Relaxed surfaces of Ag2ZnPbS4 (I-4)

Miller indices refer to the conventional cell with roughly a = 5.8 Å, c = 11.0 Å. A slab's termination, or an adsorbate's site, needn't be the most stable one. Unless it was free, the lattice is the bulk crystal's, which may come from another functional.

A (103) slab (8 Ag, 4 Pb, 16 S and 4 Zn atoms), relaxed in r2SCAN+rVV10 with the first 12 atoms held:
32
Lattice="5.8131 0 0 -2.9066 10.3218 0 0 0 26.445" pbc="T T F"
S 4.27 5.305 11.036
Ag 2.907 7.389 11.458
S -1.371 9.328 11.972
Ag 0 1 12.236
S 1.543 2.987 12.504
Pb 0 4.934 13.014
S 1.371 7.025 13.431
Zn 0 8.867 13.791
S 4.27 0.394 14.147
Ag 2.907 2.478 14.569
S 4.442 4.418 15.083
Ag 2.907 6.411 15.347
S 3.489 5.385 7.581
S -1.576 9.407 7.823
Zn 3.124 7.488 8.368
S 2.031 4.13 8.47
Ag -0.053 0.683 8.875
Ag -0.107 5.324 8.923
S 1.21 7.441 9.578
Pb 0.017 9.67 9.88
S 4.155 1.605 10.33
Zn 2.78 3.595 10.61
S -1.419 8.439 15.586
Pb 5.766 0.076 16.197
S 1.367 2.144 16.514
Zn 0.02 3.951 16.991
Ag 0.412 8.068 17.233
S 1.371 5.819 17.305
Ag 3.334 1.781 17.951
S 1.609 9.939 18.291
Pb 3.691 6.222 18.457
S 4.455 3.796 18.791

A (211) slab (10 Ag, 5 Pb, 20 S and 5 Zn atoms), relaxed in r2SCAN+rVV10 with the first 14 atoms held:
40
Lattice="6.885 0 0 -0.4772 10.7126 0 0 0 26.7451" pbc="T T F"
Ag 0 0 11.311
S 0.945 6.21 11.534
Pb 5.419 6.879 11.943
S 6.62 2.326 12.271
Zn 4.431 3.045 12.576
S 5.37 9.17 13.027
Ag 2.965 9.924 13.209
S 4.311 5.187 13.472
Ag 1.977 6.09 13.841
S 3.399 1.588 14.065
Pb 0.988 2.257 14.474
S 1.712 8.416 14.802
Zn 6.408 9.135 15.107
S 0.939 4.548 15.558
S 1.378 10.509 7.453
S 1.211 8.465 7.812
S 0.26 3.377 8.032
Zn 0.056 1.224 8.27
Ag 5.911 8.022 8.717
S 5.091 10.405 9.118
Ag 5.141 3.962 9.233
Pb 3.298 0.738 9.523
S 4.144 6.681 9.706
Zn 2.047 7.74 10.048
Ag 0.857 3.935 10.435
S 3.287 3.1 10.539
S 1.809 9.762 11.095
Ag 5.399 5.114 15.764
S 6.729 0.56 16.004
S 5.148 7.611 16.305
Ag 4.299 1.401 16.45
Pb 2.838 8.329 17.122
S 4.152 3.763 17.389
Zn 1.923 4.348 17.706
Ag 1.521 0.987 17.855
Ag -0.13 6.922 17.857
S 3.111 10.512 18.306
S 2.014 6.5 18.712
S 0.837 2.965 19.178
Pb 5.194 2.417 19.349

A (101) slab (6 Ag, 3 Pb, 12 S and 3 Zn atoms), relaxed in r2SCAN+rVV10 with the first 10 atoms held:
24
Lattice="5.8131 0 0 -2.9066 6.2414 0 0 0 29.1797" pbc="T T F"
Ag 2.907 2.444 11.681
S 4.27 0.427 12.354
Zn 0 4.888 12.967
S 1.371 3.111 13.573
Pb 0 1.09 14.253
S -1.364 5.391 14.782
Ag 2.907 3.534 15.539
S 4.442 1.674 16.304
Ag 0 5.978 16.825
S 1.364 3.961 17.499
S 4.119 3.073 7.372
S 1.368 5.678 8.279
Zn 3.181 1.397 8.514
Pb -0.029 3.747 9.038
S 1.371 1.732 9.819
Ag 2.753 5.972 10.315
S -1.337 4.342 11.175
Zn -0.016 2.204 18.092
S 1.364 0.421 18.744
Pb 2.862 4.648 19.438
S 4.364 2.606 19.925
Ag 3.18 0.397 20.369
Ag 0.135 3.834 21.133
S 1.869 5.305 21.702

A (121) slab (10 Ag, 5 Pb, 20 S and 5 Zn atoms), relaxed in r2SCAN+rVV10 with the first 14 atoms held:
40
Lattice="6.885 0 0 0.4772 10.7126 0 0 0 26.7349" pbc="T T F"
S 1.031 1.604 11.191
Zn 2.454 6.2 11.638
S 0.265 5.476 11.933
Ag 1.466 10.033 12.271
S 5.946 9.373 12.677
Ag 6.885 3.154 12.904
S 4.551 2.255 13.283
Pb 5.897 6.988 13.536
S 3.486 6.226 13.722
Zn 4.431 0.109 14.169
S 2.719 10.098 14.464
Ag 3.442 3.943 14.802
S 1.038 3.283 15.208
Ag 2.454 7.777 15.434
S 0.802 0.047 7.487
S 6.643 3.683 7.927
Pb 1.276 8.209 8.206
Ag 2.985 0.347 8.262
S 5.649 7.743 8.691
Ag 1.792 4.378 8.821
Zn 0.079 1.68 8.959
Ag 6.045 5.485 9.533
S 4.856 0.766 9.629
S 3.655 4.766 10.218
Ag 4.689 9.124 10.462
S 2.386 8.303 10.684
Pb 3.446 2.346 11.032
S 7.092 6.77 15.694
Pb 0.959 0.908 16.056
S 5.47 0.042 16.261
Zn 6.794 4.712 16.717
S 4.653 3.945 17.091
Ag 6.294 8.586 17.366
Ag 3.932 1.62 17.531
S 3.911 7.694 17.495
Zn 2.213 8.899 18.291
S 1.873 0.477 18.392
S 1.043 5.497 18.746
Pb 3.813 5.566 19.023
S 0.634 7.495 19.276

A (114) slab (10 Ag, 5 Pb, 20 S and 5 Zn atoms), relaxed in r2SCAN+rVV10 with the first 16 atoms held:
40
Lattice="8.221 0 0 4.1105 9.9041 0 0 0 24.9572" pbc="T T F"
S 4.116 4.168 10.735
Zn 4.11 6.492 10.727
Ag 8.221 6.492 10.727
S 8.215 3.966 10.87
S 6.044 7.216 11.795
S 10.398 7.207 11.801
Ag 6.166 9.738 11.873
Pb 10.276 9.738 11.873
S 8.227 0.756 13.027
Ag 4.11 3.08 13.019
Zn 8.221 3.08 13.019
S 4.105 0.554 13.163
S 1.934 3.804 14.087
S 6.287 3.795 14.093
Pb 6.166 6.326 14.166
Ag 10.276 6.326 14.166
Pb 6.074 6.834 6.833
S 8.866 4.172 6.965
S 6.844 4.206 7.219
Ag 10.03 6.157 7.944
S 8.02 7.605 8.401
S 3.989 7.107 8.489
Ag 3.969 9.524 8.974
Zn 8.087 9.733 9.048
S 1.989 0.789 9.439
Pb 1.995 3.421 9.371
S 5.948 0.842 9.502
Ag 6.179 3.598 9.547
S 8.215 7.414 15.232
S 4.104 7.351 15.37
Zn 8.243 9.819 15.433
Ag 7.871 0.154 15.476
S 2.038 0.307 16.344
Ag 6.248 2.702 16.418
Pb 1.893 2.76 16.478
Zn 3.829 5.569 16.537
S 5.863 0.291 16.773
Ag 8.27 5.637 16.763
S 4.013 3.718 17.568
S 8.208 3.581 17.864

A (102) slab (24 Ag, 12 Pb, 48 S and 12 Zn atoms), relaxed in r2SCAN+rVV10 with the first 46 atoms held:
96
Lattice="11.6262 0 0 0 16.0373 0 0 0 26.4323" pbc="T T F"
S 1.543 13.825 11.214
S 7.356 13.825 11.214
S 1.371 1.927 11.341
S 7.185 1.927 11.341
Zn 0 3.804 11.336
Zn 5.813 3.804 11.336
S 1.364 5.687 11.327
S 7.177 5.687 11.327
Ag 0 7.814 11.336
Ag 5.813 7.814 11.336
Ag 0 11.823 11.336
Ag 5.813 11.823 11.336
Pb 0 15.832 11.336
Pb 5.813 15.832 11.336
S 1.535 9.816 11.464
S 7.348 9.816 11.464
S 4.45 3.699 13.216
S 10.263 3.699 13.216
Ag 2.907 1.697 13.338
Ag 8.72 1.697 13.338
Pb 2.907 5.707 13.338
Pb 8.72 5.707 13.338
S 4.278 7.839 13.343
S 10.091 7.839 13.343
Zn 2.907 9.716 13.338
Zn 8.72 9.716 13.338
S 4.27 11.599 13.329
S 10.083 11.599 13.329
Ag 2.907 13.725 13.338
Ag 8.72 13.725 13.338
S 4.442 15.728 13.466
S 10.255 15.728 13.466
S 1.543 9.61 15.218
S 7.356 9.61 15.218
S 1.364 1.473 15.331
S 7.177 1.473 15.331
Ag 0 3.6 15.341
Ag 5.813 3.6 15.341
Ag 0 7.609 15.341
Ag 5.813 7.609 15.341
Pb 0 11.618 15.341
Pb 5.813 11.618 15.341
S 1.371 13.751 15.345
S 7.185 13.751 15.345
Zn 0 15.628 15.341
Zn 5.813 15.628 15.341
S 7.4 2.09 6.9
Pb 5.536 4.001 6.889
Pb 10.422 4.61 7.045
S 1.89 13.97 7.106
S 7.252 6.052 7.208
S 1.047 5.966 7.255
S 7.363 14.22 7.321
S 1.38 9.842 7.419
S 7.08 9.883 7.464
Ag 6.152 0.292 7.853
Ag 0.442 12.142 7.888
Ag 6.238 12.219 7.903
Zn 6.178 7.849 7.995
Zn 0.319 7.938 7.973
Ag 0.014 15.02 8.028
Ag 8.345 2.161 9.138
Ag 2.655 5.518 9.08
Ag 8.62 5.614 9.242
Zn 2.764 13.852 9.176
Zn 8.579 14.046 9.224
S 4.3 7.661 9.268
S 10.101 7.838 9.302
Pb 8.751 9.986 9.349
S 10.048 12.156 9.309
S 4.278 15.721 9.284
S 4.558 3.939 9.406
Pb 2.991 9.843 9.355
S 4.265 12.023 9.365
S 9.955 15.96 9.395
S 10.261 3.748 9.492
Ag 3.29 1.902 9.808
S 1.638 5.609 15.544
S 7.437 5.631 15.489
Pb 3.535 1.887 16.694
Zn 3.443 5.885 16.804
Ag 9.206 9.228 16.762
Ag 3.088 10.425 16.775
Ag 3.318 13.492 16.791
Ag 9.165 13.496 16.803
Zn 9.279 5.602 16.912
S 4.504 15.625 17.23
S 10.318 15.604 17.224
S 10.168 3.591 17.365
S 10.269 11.411 17.427
Pb 8.575 1.512 17.591
S 10.439 7.36 17.578
S 4.691 7.601 17.652
S 4.824 11.698 17.669
S 4.923 4.399 17.777
S 5.826 6.113 18.577

A (110) slab (12 Ag, 6 Pb, 24 S and 6 Zn atoms), relaxed in r2SCAN+rVV10:
48
Lattice="8.221 0 0 0 11.0466 0 0 0 26.7626" pbc="T T F"
S 1.975 9.941 7.172
S 6.411 9.74 7.406
Ag 4.167 10.55 7.801
Zn 0.111 10.801 7.978
Pb 2.175 3.285 8.841
Ag 2.121 8.291 9.012
S 4.115 6.735 9.119
S 0.113 1.616 9.226
S 4.024 1.362 9.424
S 0.118 6.748 9.364
Pb 6.201 8.094 9.355
Ag 6.135 2.418 9.839
S 2.189 9.718 11.235
Ag 0.077 0.097 11.253
S 1.997 4.201 11.317
Zn 0.13 5.546 11.332
Ag 4.059 5.643 11.337
S 6.119 9.749 11.324
Zn 4.143 11.007 11.283
S 6.289 4.349 11.386
S 4.115 1.297 13.205
S 8.206 6.836 13.288
Pb 2.043 8.322 13.339
Ag 2.078 2.777 13.372
Pb 6.178 2.799 13.424
Ag 6.143 8.301 13.39
S 0.015 1.313 13.475
S 4.106 6.82 13.557
Zn 8.091 0.023 15.43
Ag 4.162 0.119 15.425
S 2.102 4.226 15.439
S 6.224 9.725 15.445
S 1.932 9.873 15.377
S 6.032 4.194 15.528
Zn 4.078 5.484 15.48
Ag 8.144 5.621 15.51
Ag 2.086 7.941 16.924
S 4.197 6.886 17.339
S 8.103 1.224 17.398
Pb 2.02 2.571 17.407
S 8.108 7.14 17.537
S 4.106 1.212 17.644
Ag 6.1 2.767 17.751
Pb 6.046 8.808 17.922
Zn 8.11 5.277 18.784
Ag 4.054 5.027 18.961
S 1.81 4.217 19.356
S 6.246 4.417 19.591
